Relaxed crystal structures

SiO (I4/mcm), relaxed in r2SCAN:
{"group": "I4/mcm", "cell": {"a": 9.061, "c": 6.82}, "sites": [["Si", "16l", 0.1669, 0.6669, 0.1753], ["O", "16j", 0.2902, 0, 0.25]]}

SiO (C2221), relaxed in r2SCAN:
{"group": "C222_1", "cell": {"a": 51.492, "b": 5.468, "c": 5.207}, "sites": [["Si", "4b", 0, 0.3358, 0.25], ["Si", "4a", 0.0423, 0, 0], ["Si", "8c", 0.085, 0.6652, 0.2472], ["Si", "4a", 0.8734, 0, 0], ["Si", "8c", 0.1705, 0.7028, 0.7902], ["Si", "4a", 0.1955, 0, 0], ["Si", "4a", 0.3026, 0, 0], ["Si", "8c", 0.2233, 0.2396, 0.7461], ["Si", "4a", 0.7487, 0, 0], ["O", "4a", 0.4934, 0, 0], ["O", "8c", 0.0248, 0.166, 0.1884], ["O", "8c", 0.0595, 0.8256, 0.1824], ["O", "4a", 0.5921, 0, 0], ["O", "4a", 0.4204, 0, 0], ["O", "8c", 0.1089, 0.8487, 0.3003], ["O", "8c", 0.1444, 0.8103, 0.6573], ["O", "4a", 0.6605, 0, 0]]}

SiO (C2), relaxed in r2SCAN:
{"group": "C2", "cell": {"a": 5.181, "b": 84.796, "c": 5.522, "beta": 89.16}, "sites": [["Si", "4c", 0.2832, 0, 0.3044], ["O", "2b", 0.5, 0.0054, 0.5], ["O", "4c", 0.1434, 0.0165, 0.2304], ["Si", "4c", 0.2337, 0.0341, 0.1525], ["O", "2a", 0, 0.0415, 0], ["O", "2a", 0.5, 0.0327, 0], ["O", "4c", 0.2836, 0.0455, 0.3791], ["Si", "2b", 0.5, 0.0566, 0.5], ["O", "4c", 0.651, 0.0671, 0.3008], ["Si", "4c", 0.7412, 0.0829, 0.1604], ["O", "2a", 0.5, 0.0887, 0], ["O", "2a", 0, 0.0794, 0], ["O", "4c", 0.8024, 0.0967, 0.3514], ["Si", "2b", 0, 0.1075, 0.5], ["O", "4c", 0.1715, 0.1181, 0.3166], ["Si", "4c", 0.2448, 0.1337, 0.1629], ["O", "2a", 0, 0.1385, 0], ["O", "2a", 0.5, 0.13, 0], ["O", "4c", 0.305, 0.148, 0.3452], ["Si", "2b", 0.5, 0.1587, 0.5], ["O", "4c", 0.675, 0.1692, 0.3194], ["Si", "4c", 0.7453, 0.1847, 0.1635], ["O", "2a", 0.5, 0.1894, 0], ["O", "2a", 0, 0.1811, 0], ["O", "4c", 0.805, 0.1991, 0.3445], ["Si", "2b", 0, 0.2098, 0.5], ["O", "4c", 0.1752, 0.2203, 0.3192], ["Si", "4c", 0.2451, 0.2359, 0.1637], ["O", "2a", 0, 0.2405, 0], ["O", "2a", 0.5, 0.2323, 0], ["O", "4c", 0.3036, 0.2503, 0.3459], ["Si", "2b", 0.5, 0.2609, 0.5], ["O", "4c", 0.6736, 0.2714, 0.3164], ["Si", "4c", 0.7438, 0.2871, 0.1645], ["O", "2a", 0.5, 0.2918, 0], ["O", "2a", 0, 0.2839, 0], ["O", "4c", 0.7975, 0.3012, 0.3539], ["Si", "2b", 0, 0.3118, 0.5], ["O", "4c", 0.1555, 0.3227, 0.3083], ["Si", "4c", 0.2885, 0.3387, 0.2037], ["O", "2a", 0.5, 0.3327, 0], ["Si", "2b", 0.5, 0.3536, 0.5], ["Si", "2a", 0, 0.3549, 0], ["Si", "4c", 0.2485, 0.3707, 0.742], ["Si", "2b", 0, 0.3872, 0.5], ["Si", "2a", 0.5, 0.3864, 0], ["Si", "4c", 0.2506, 0.4032, 0.2454], ["Si", "2b", 0.5, 0.419, 0.5], ["Si", "2a", 0, 0.4196, 0], ["Si", "4c", 0.2502, 0.4357, 0.7448], ["Si", "2b", 0, 0.4522, 0.5], ["Si", "2a", 0.5, 0.4514, 0], ["Si", "4c", 0.2478, 0.4682, 0.2391], ["Si", "2b", 0.5, 0.4831, 0.5], ["Si", "2a", 0, 0.4856, 0]]}

SiO (C2), relaxed in r2SCAN:
{"group": "C2", "cell": {"a": 5.305, "b": 85.165, "c": 5.326, "beta": 89.9}, "sites": [["Si", "4c", 0.2835, 0, 0.3], ["O", "2b", 0.5, 0.0053, 0.5], ["O", "4c", 0.1535, 0.0166, 0.2231], ["Si", "4c", 0.2363, 0.0344, 0.1507], ["O", "2a", 0, 0.0416, 0], ["O", "2a", 0.5, 0.0335, 0], ["O", "4c", 0.2805, 0.0458, 0.3874], ["Si", "2b", 0.5, 0.0568, 0.5], ["O", "4c", 0.633, 0.0675, 0.2869], ["Si", "4c", 0.8304, 0.0818, 0.2475], ["O", "2b", 0, 0.084, 0.5], ["O", "2a", 0, 0.0784, 0], ["O", "4c", 0.6631, 0.0974, 0.1966], ["Si", "2a", 0.5, 0.1076, 0], ["O", "4c", 0.6967, 0.1181, 0.8403], ["Si", "4c", 0.7491, 0.1333, 0.6665], ["O", "2b", 0.5, 0.1368, 0.5], ["O", "2b", 0, 0.1301, 0.5], ["O", "4c", 0.7992, 0.1482, 0.8469], ["Si", "2a", 0, 0.1587, 0], ["O", "4c", 0.1544, 0.1692, 0.7998], ["Si", "4c", 0.3333, 0.1843, 0.7501], ["O", "2a", 0.5, 0.1875, 0], ["O", "2b", 0.5, 0.181, 0.5], ["O", "4c", 0.1556, 0.1993, 0.6995], ["Si", "2b", 0, 0.2098, 0.5], ["O", "4c", 0.1996, 0.2203, 0.3442], ["Si", "4c", 0.2496, 0.2354, 0.1671], ["O", "2a", 0, 0.2386, 0], ["O", "2a", 0.5, 0.2322, 0], ["O", "4c", 0.2992, 0.2503, 0.3461], ["Si", "2b", 0.5, 0.2608, 0.5], ["O", "4c", 0.6536, 0.2714, 0.2998], ["Si", "4c", 0.8338, 0.2863, 0.2497], ["O", "2b", 0, 0.2895, 0.5], ["O", "2a", 0, 0.2829, 0], ["O", "4c", 0.659, 0.3015, 0.1956], ["Si", "2a", 0.5, 0.3119, 0], ["O", "4c", 0.6897, 0.3228, 0.8397], ["Si", "4c", 0.7958, 0.3387, 0.7105], ["O", "2b", 0, 0.3328, 0.5], ["Si", "2b", 0.5, 0.3541, 0.5], ["Si", "2a", 0, 0.3547, 0], ["Si", "4c", 0.2565, 0.3707, 0.7528], ["Si", "2b", 0, 0.3866, 0.5], ["Si", "2a", 0.5, 0.3873, 0], ["Si", "4c", 0.247, 0.4032, 0.2505], ["Si", "2b", 0.5, 0.4192, 0.5], ["Si", "2a", 0, 0.4196, 0], ["Si", "4c", 0.2509, 0.4357, 0.7473], ["Si", "2b", 0, 0.4521, 0.5], ["Si", "2a", 0.5, 0.4517, 0], ["Si", "4c", 0.2486, 0.4681, 0.2422], ["Si", "2b", 0.5, 0.4836, 0.5], ["Si", "2a", 0, 0.4852, 0]]}

SiO (R-3), relaxed in r2SCAN:
{"group": "R-3", "cell": {"a": 16.252, "c": 7.017}, "sites": [["Si", "18f", 0.1174, 0.9667, 0.9354], ["Si", "18f", 0.0943, 0.9085, 0.6129], ["Si", "18f", 0.244, 0.9423, 0.017], ["O", "18f", 0.1385, -0.0184, 0.4349], ["O", "18f", 0.1383, 0.8375, 0.5974], ["O", "18f", 0.3215, 0.9626, 0.8526]]}

SiO (C2), relaxed in r2SCAN:
{"group": "C2", "cell": {"a": 5.315, "b": 82.81, "c": 5.411, "beta": 89.25}, "sites": [["Si", "4c", 0.2865, 0, 0.3016], ["O", "2b", 0.5, 0.0054, 0.5], ["O", "4c", 0.1571, 0.017, 0.2207], ["Si", "4c", 0.2358, 0.0353, 0.1505], ["O", "2a", 0, 0.0426, 0], ["O", "2a", 0.5, 0.0349, 0], ["O", "4c", 0.2783, 0.0466, 0.3902], ["Si", "2b", 0.5, 0.0577, 0.5], ["O", "4c", 0.6198, 0.0687, 0.2793], ["Si", "4c", 0.8347, 0.0824, 0.2517], ["O", "2b", 0, 0.0818, 0.5], ["O", "2a", 0, 0.0799, 0], ["O", "4c", 0.6943, 0.0998, 0.2421], ["Si", "4c", 0.7407, 0.1182, 0.1561], ["O", "2a", 0.5, 0.124, 0], ["O", "2a", 0, 0.1189, 0], ["O", "4c", 0.7764, 0.1301, 0.3904], ["Si", "2b", 0, 0.1412, 0.5], ["O", "4c", 0.1197, 0.1521, 0.2794], ["Si", "4c", 0.3348, 0.1658, 0.2516], ["O", "2b", 0.5, 0.1653, 0.5], ["O", "2a", 0.5, 0.1631, 0], ["O", "4c", 0.1949, 0.1832, 0.2408], ["Si", "4c", 0.2408, 0.2016, 0.156], ["O", "2a", 0, 0.2075, 0], ["O", "2a", 0.5, 0.2024, 0], ["O", "4c", 0.2762, 0.2134, 0.3909], ["Si", "2b", 0.5, 0.2245, 0.5], ["O", "4c", 0.6189, 0.2355, 0.2788], ["Si", "4c", 0.8349, 0.2491, 0.2519], ["O", "2b", 0, 0.2484, 0.5], ["O", "2a", 0, 0.2465, 0], ["O", "4c", 0.6966, 0.2665, 0.2439], ["Si", "4c", 0.741, 0.285, 0.1561], ["O", "2a", 0.5, 0.2906, 0], ["O", "2a", 0, 0.2857, 0], ["O", "4c", 0.7784, 0.297, 0.3876], ["Si", "2b", 0, 0.3081, 0.5], ["O", "4c", 0.1303, 0.3193, 0.2904], ["Si", "4c", 0.2841, 0.3352, 0.1985], ["O", "2a", 0.5, 0.329, 0], ["Si", "2b", 0.5, 0.3502, 0.5], ["Si", "2a", 0, 0.3521, 0], ["Si", "4c", 0.25, 0.3679, 0.7398], ["Si", "2b", 0, 0.3848, 0.5], ["Si", "2a", 0.5, 0.3839, 0], ["Si", "4c", 0.2504, 0.4011, 0.245], ["Si", "2b", 0.5, 0.4173, 0.5], ["Si", "2a", 0, 0.4178, 0], ["Si", "4c", 0.2496, 0.4343, 0.7454], ["Si", "2b", 0, 0.4512, 0.5], ["Si", "2a", 0.5, 0.4504, 0], ["Si", "4c", 0.2502, 0.4675, 0.2412], ["Si", "2b", 0.5, 0.4832, 0.5], ["Si", "2a", 0, 0.4848, 0]]}

SiO (P2221), relaxed in r2SCAN:
{"group": "P222_1", "cell": {"a": 19.752, "b": 5.53, "c": 5.172}, "sites": [["Si", "2c", 0, 0.3406, 0.25], ["Si", "2a", 0.1102, 0, 0], ["Si", "4e", 0.2179, 0.667, 0.2499], ["Si", "4e", 0.368, 0.8466, 0.3373], ["Si", "2a", 0.4356, 0, 0], ["Si", "2b", 0.5766, 0.5, 0], ["Si", "2d", 0.5, 0.2753, 0.25], ["O", "2b", 0.9792, 0.5, 0], ["O", "4e", 0.0642, 0.1775, 0.1729], ["O", "4e", 0.1557, 0.85, 0.2038], ["O", "2b", 0.2265, 0.5, 0], ["O", "2b", 0.796, 0.5, 0], ["O", "4e", 0.2868, 0.82, 0.278]]}

SiO (P21), relaxed in r2SCAN:
{"group": "P2_1", "cell": {"a": 5.294, "b": 5.291, "c": 21.337, "beta": 93}, "sites": [["Si", "2a", 0.0058, 0, 0.0701], ["Si", "2a", 0.1443, 0.7186, 0.2511], ["Si", "2a", 0.1959, 0.7164, 0.7645], ["Si", "2a", 0.2251, 0.0363, 0.4269], ["Si", "2a", 0.2233, 0.2441, 0.0004], ["Si", "2a", 0.2538, 0.223, 0.566], ["Si", "2a", 0.3233, 0.661, 0.8718], ["Si", "2a", 0.3665, 0.8279, 0.1211], ["Si", "2a", 0.4647, 0.4045, 0.339], ["Si", "2a", 0.4823, 0.9906, 0.9387], ["O", "2a", 0.013, 0.479, 0.7434], ["O", "2a", 0.0191, 0.3693, 0.5947], ["O", "2a", 0.0469, 0.9827, 0.7578], ["O", "2a", 0.1698, 0.1528, 0.4946], ["O", "2a", 0.2506, 0.2508, 0.3741], ["O", "2a", 0.3098, 0.9779, 0.6101], ["O", "2a", 0.3232, 0.7272, 0.1924], ["O", "2a", 0.334, 0.6622, 0.3114], ["O", "2a", 0.4267, 0.7321, 0.7167], ["O", "2a", 0.4892, 0.8855, 0.4343]]}
